Relaxed structures from a DFT study of cyclo[C(CH3)CH2CH2CHCH] adsorbed on Sc/Si-terminated ScSi(010) (axes c < a < b)

They can include metastable forms and reference structures, such as a clean host or a free molecule. Learned potentials proposed many of the starting structures, and made any amorphous part.

A slab (C6H9Sc32Si32), relaxed in rev-vdW-DF2 with the first 32 atoms held:
79
Lattice="10.8048 0 0 -0.896 10.7675 0 0 0 25" pbc="T T F"
Sc 0.619 0.673 6
Sc 6.022 0.673 6
Sc 3.096 3.365 6
Sc 8.499 3.365 6
Sc 0.171 6.057 6
Sc 5.574 6.057 6
Sc 2.648 8.749 6
Sc 8.051 8.749 6
Si 3.321 0.673 6.562
Si 8.723 0.673 6.562
Si 0.395 3.365 6.562
Si 5.798 3.365 6.562
Si 2.873 6.057 6.562
Si 8.275 6.057 6.562
Si -0.053 8.749 6.562
Si 5.35 8.749 6.562
Si 4.559 2.019 8.182
Si 9.961 2.019 8.182
Si 1.634 4.711 8.182
Si 7.036 4.711 8.182
Si 4.111 7.403 8.182
Si 9.514 7.403 8.182
Si 1.186 10.095 8.182
Si 6.588 10.095 8.182
Sc 1.858 2.019 8.744
Sc 7.26 2.019 8.744
Sc 4.335 4.711 8.744
Sc 9.738 4.711 8.744
Sc 1.41 7.403 8.744
Sc 6.812 7.403 8.744
Sc 3.887 10.095 8.744
Sc 9.289 10.095 8.744
Sc 4.576 2.003 10.923
Sc 1.632 4.711 10.943
Sc 7.036 4.71 10.939
Sc 9.496 7.417 10.928
Sc 1.185 10.093 10.937
Sc 6.588 10.095 10.938
Sc 9.973 2.035 10.956
Sc 4.096 7.388 10.955
Si 1.863 2.013 11.488
Si 7.279 2.021 11.505
Si 4.34 4.707 11.492
Si 9.733 4.717 11.5
Si 1.403 7.406 11.495
Si 6.79 7.397 11.505
Si 3.885 10.072 11.505
Si 9.287 10.114 11.502
Si 3.15 3.314 13.055
Si 0.115 6.11 13.077
Si 0.627 0.714 13.174
Si 6.034 0.658 13.163
Si 8.534 3.375 13.183
Si 5.536 6.042 13.175
Si 2.635 8.711 13.173
Si 8.033 8.762 13.161
Sc 3.333 0.651 13.564
Sc 8.734 0.684 13.593
Sc 5.815 3.352 13.572
Sc 8.248 6.07 13.572
Sc 5.335 8.733 13.594
Sc -0.073 8.774 13.565
Sc 0.522 3.496 13.721
Sc 2.751 5.912 13.728
C 1.481 4.582 15.695
H 2.478 2.592 15.933
H 0.385 4.542 15.901
H 1.574 6.824 15.942
H 4.46 3.965 15.977
C 2.077 5.859 16.089
C 2.338 3.55 16.466
H 5.267 6.737 16.501
C 3.356 5.743 16.559
C 3.688 4.271 16.716
H 3.87 7.824 16.773
C 4.282 6.827 16.996
H 1.861 3.316 17.435
H 4.115 4.047 17.709
H 4.471 6.77 18.083

A slab (C6H9Sc32Si32), relaxed in rev-vdW-DF2 with the first 32 atoms held:
79
Lattice="10.8048 0 0 -0.896 10.7675 0 0 0 25" pbc="T T F"
Sc 0.619 0.673 6
Sc 6.022 0.673 6
Sc 3.096 3.365 6
Sc 8.499 3.365 6
Sc 0.171 6.057 6
Sc 5.574 6.057 6
Sc 2.648 8.749 6
Sc 8.051 8.749 6
Si 3.321 0.673 6.562
Si 8.723 0.673 6.562
Si 0.395 3.365 6.562
Si 5.798 3.365 6.562
Si 2.873 6.057 6.562
Si 8.275 6.057 6.562
Si -0.053 8.749 6.562
Si 5.35 8.749 6.562
Si 4.559 2.019 8.182
Si 9.961 2.019 8.182
Si 1.634 4.711 8.182
Si 7.036 4.711 8.182
Si 4.111 7.403 8.182
Si 9.514 7.403 8.182
Si 1.186 10.095 8.182
Si 6.588 10.095 8.182
Sc 1.858 2.019 8.744
Sc 7.26 2.019 8.744
Sc 4.335 4.711 8.744
Sc 9.738 4.711 8.744
Sc 1.41 7.403 8.744
Sc 6.812 7.403 8.744
Sc 3.887 10.095 8.744
Sc 9.289 10.095 8.744
Sc 9.954 2.031 10.926
Sc 1.636 4.713 10.938
Sc 7.038 4.708 10.934
Sc 4.115 7.39 10.928
Sc 6.592 10.094 10.93
Sc 4.552 2.008 10.952
Sc 9.525 7.416 10.953
Sc 1.184 10.09 10.96
Si 1.858 2.017 11.5
Si 7.249 2.016 11.494
Si 4.335 4.693 11.5
Si 9.743 4.733 11.503
Si 1.405 7.402 11.51
Si 6.827 7.402 11.49
Si 3.888 10.089 11.492
Si 9.292 10.099 11.503
Si 0.579 0.718 13.09
Si 2.693 8.711 13.085
Si 8.073 8.748 13.14
Si 6.004 0.662 13.159
Si 3.092 3.333 13.178
Si 8.491 3.376 13.157
Si 5.587 6.046 13.157
Si 0.177 6.086 13.174
Sc 8.705 0.684 13.558
Sc 0.384 3.384 13.566
Sc 5.796 3.356 13.582
Sc 2.886 6.037 13.566
Sc 8.284 6.067 13.587
Sc 5.372 8.736 13.554
Sc 3.234 0.564 13.721
Sc 0.047 8.876 13.858
H 9.257 9.633 15.461
H 3.452 10.63 15.721
H 3.327 1.346 15.908
C 1.295 10.235 15.888
H 0.479 0.865 16.097
H 2.185 8.186 16.058
C 1.288 8.806 16.102
C 3.429 0.27 16.201
C 0.01 8.325 16.314
C 9.867 9.508 16.402
H -0.259 7.292 16.522
C 0.003 10.719 16.551
H 9.109 9.406 17.193
H 3.653 0.315 17.285
H 1.092 0.162 17.626

A slab (C6H9Sc32Si32), relaxed in rev-vdW-DF2 with the first 32 atoms held:
79
Lattice="10.8048 0 0 -0.896 10.7675 0 0 0 25" pbc="T T F"
Sc 0.619 0.673 6
Sc 6.022 0.673 6
Sc 3.096 3.365 6
Sc 8.499 3.365 6
Sc 0.171 6.057 6
Sc 5.574 6.057 6
Sc 2.648 8.749 6
Sc 8.051 8.749 6
Si 3.321 0.673 6.562
Si 8.723 0.673 6.562
Si 0.395 3.365 6.562
Si 5.798 3.365 6.562
Si 2.873 6.057 6.562
Si 8.275 6.057 6.562
Si -0.053 8.749 6.562
Si 5.35 8.749 6.562
Si 4.559 2.019 8.182
Si 9.961 2.019 8.182
Si 1.634 4.711 8.182
Si 7.036 4.711 8.182
Si 4.111 7.403 8.182
Si 9.514 7.403 8.182
Si 1.186 10.095 8.182
Si 6.588 10.095 8.182
Sc 1.858 2.019 8.744
Sc 7.26 2.019 8.744
Sc 4.335 4.711 8.744
Sc 9.738 4.711 8.744
Sc 1.41 7.403 8.744
Sc 6.812 7.403 8.744
Sc 3.887 10.095 8.744
Sc 9.289 10.095 8.744
Sc 9.943 2.034 10.923
Sc 1.635 4.712 10.937
Sc 7.037 4.71 10.938
Sc 4.128 7.387 10.928
Sc 1.187 10.094 10.943
Sc 6.588 10.095 10.939
Sc 4.546 2.002 10.956
Sc 9.528 7.417 10.954
Si 1.852 2.024 11.488
Si 7.241 2.017 11.505
Si 4.337 4.691 11.502
Si 9.739 4.732 11.505
Si 1.416 7.398 11.495
Si 6.834 7.407 11.505
Si 3.891 10.088 11.5
Si 9.283 10.097 11.492
Si 0.564 0.723 13.054
Si 2.705 8.694 13.076
Si 5.985 0.662 13.183
Si 3.088 3.322 13.176
Si 8.485 3.379 13.163
Si 5.592 6.043 13.161
Si 0.185 6.093 13.172
Si 8.088 8.763 13.174
Sc 8.705 0.685 13.572
Sc 0.382 3.386 13.565
Sc 5.786 3.353 13.593
Sc 2.892 6.03 13.565
Sc 8.289 6.073 13.595
Sc 5.375 8.734 13.572
Sc 3.192 0.539 13.721
Sc 0.068 8.892 13.728
C 1.325 10.209 15.699
H 1.17 1.403 15.946
H 1.296 7.966 15.939
H 2.418 10.28 15.907
H 9.134 10.741 15.961
C 0.765 8.915 16.086
C 1.332 0.445 16.472
H 8.396 7.952 16.478
C -0.522 8.991 16.544
H 9.821 6.896 16.733
C 9.909 10.454 16.706
C 9.384 7.879 16.969
H 1.795 0.682 17.447
H 9.465 10.66 17.695
H 9.194 7.918 18.057

A slab (C6H9Sc32Si32), relaxed in rev-vdW-DF2 with the first 32 atoms held:
79
Lattice="10.8048 0 0 -0.896 10.7675 0 0 0 25" pbc="T T F"
Sc 0.619 0.673 6
Sc 6.022 0.673 6
Sc 3.096 3.365 6
Sc 8.499 3.365 6
Sc 0.171 6.057 6
Sc 5.574 6.057 6
Sc 2.648 8.749 6
Sc 8.051 8.749 6
Si 3.321 0.673 6.562
Si 8.723 0.673 6.562
Si 0.395 3.365 6.562
Si 5.798 3.365 6.562
Si 2.873 6.057 6.562
Si 8.275 6.057 6.562
Si -0.053 8.749 6.562
Si 5.35 8.749 6.562
Si 4.559 2.019 8.182
Si 9.961 2.019 8.182
Si 1.634 4.711 8.182
Si 7.036 4.711 8.182
Si 4.111 7.403 8.182
Si 9.514 7.403 8.182
Si 1.186 10.095 8.182
Si 6.588 10.095 8.182
Sc 1.858 2.019 8.744
Sc 7.26 2.019 8.744
Sc 4.335 4.711 8.744
Sc 9.738 4.711 8.744
Sc 1.41 7.403 8.744
Sc 6.812 7.403 8.744
Sc 3.887 10.095 8.744
Sc 9.289 10.095 8.744
Sc 9.978 2.004 10.928
Sc 1.633 4.712 10.939
Sc 7.037 4.711 10.943
Sc 4.093 7.418 10.923
Sc 1.186 10.094 10.938
Sc 6.589 10.096 10.937
Sc 4.574 2.034 10.954
Sc 9.501 7.386 10.956
Si 1.88 2.024 11.505
Si 7.266 2.015 11.495
Si 4.329 4.714 11.492
Si 9.741 4.705 11.5
Si 1.39 7.401 11.505
Si 6.806 7.408 11.488
Si 3.889 10.117 11.505
Si 9.291 10.075 11.502
Si 8.555 3.311 13.077
Si 5.519 6.108 13.054
Si 0.637 0.659 13.161
Si 6.035 0.71 13.172
Si 3.133 3.379 13.174
Si 0.135 6.046 13.183
Si 8.043 8.706 13.175
Si 2.635 8.763 13.163
Sc 8.742 0.647 13.565
Sc 3.335 0.689 13.595
Sc 0.421 3.351 13.572
Sc 2.854 6.069 13.572
Sc -0.064 8.737 13.593
Sc 5.336 8.77 13.565
Sc 5.918 3.509 13.728
Sc 8.146 5.924 13.721
C 7.172 4.828 15.7
H 7.144 2.585 15.94
H 8.266 4.899 15.909
H 6.122 6.79 15.946
H 4.177 5.36 15.958
C 6.613 3.534 16.087
H 3.437 2.573 16.477
C 5.325 3.611 16.543
C 6.283 5.831 16.472
H 4.862 1.515 16.732
C 4.951 5.073 16.704
C 4.426 2.499 16.968
H 6.745 6.069 17.448
H 4.506 5.279 17.693
H 4.237 2.538 18.056

A slab (C6H9Sc32Si32), relaxed in rev-vdW-DF2 with the first 32 atoms held:
79
Lattice="10.8048 0 0 -0.896 10.7675 0 0 0 25" pbc="T T F"
Sc 0.619 0.673 6
Sc 6.022 0.673 6
Sc 3.096 3.365 6
Sc 8.499 3.365 6
Sc 0.171 6.057 6
Sc 5.574 6.057 6
Sc 2.648 8.749 6
Sc 8.051 8.749 6
Si 3.321 0.673 6.562
Si 8.723 0.673 6.562
Si 0.395 3.365 6.562
Si 5.798 3.365 6.562
Si 2.873 6.057 6.562
Si 8.275 6.057 6.562
Si -0.053 8.749 6.562
Si 5.35 8.749 6.562
Si 4.559 2.019 8.182
Si 9.961 2.019 8.182
Si 1.634 4.711 8.182
Si 7.036 4.711 8.182
Si 4.111 7.403 8.182
Si 9.514 7.403 8.182
Si 1.186 10.095 8.182
Si 6.588 10.095 8.182
Sc 1.858 2.019 8.744
Sc 7.26 2.019 8.744
Sc 4.335 4.711 8.744
Sc 9.738 4.711 8.744
Sc 1.41 7.403 8.744
Sc 6.812 7.403 8.744
Sc 3.887 10.095 8.744
Sc 9.289 10.095 8.744
Sc 9.965 2.038 10.944
Sc 7.047 4.686 10.911
Sc 4.088 7.41 10.912
Sc 1.205 10.1 10.944
Sc 4.578 1.997 10.953
Sc 1.612 4.728 10.954
Sc 9.516 7.398 10.96
Sc 6.584 10.097 10.96
Si 4.294 4.666 11.403
Si 1.875 2.037 11.498
Si 7.261 2.012 11.545
Si 9.732 4.734 11.547
Si 1.4 7.403 11.544
Si 6.83 7.421 11.458
Si 3.91 10.091 11.544
Si 9.29 10.094 11.493
Si 5.526 5.995 12.826
Si 8.528 3.361 13.148
Si 2.641 8.78 13.146
Si 8.065 8.762 13.132
Si 0.628 0.682 13.162
Si 6.037 0.654 13.229
Si 3.133 3.401 13.151
Si 0.156 6.071 13.225
Sc 3.317 0.712 13.595
Sc 8.744 0.665 13.597
Sc 0.436 3.364 13.592
Sc -0.062 8.77 13.597
Sc 5.877 3.531 13.712
Sc 3.045 6.152 13.719
Sc 7.972 6.036 13.814
Sc 5.35 8.444 13.791
C 6.244 6.852 15.473
C 4.731 6.973 15.506
H 3.332 5.14 15.568
C 6.603 5.383 15.583
H 5.047 3.684 15.712
H 8.818 5.513 15.88
C 4.187 5.666 16.101
H 4.384 7.845 16.098
C 5.374 4.672 16.165
H 6.77 7.485 16.214
C 7.882 5.133 16.371
H 8.069 4.059 16.524
H 3.759 5.834 17.103
H 5.57 4.373 17.213
H 7.87 5.643 17.356
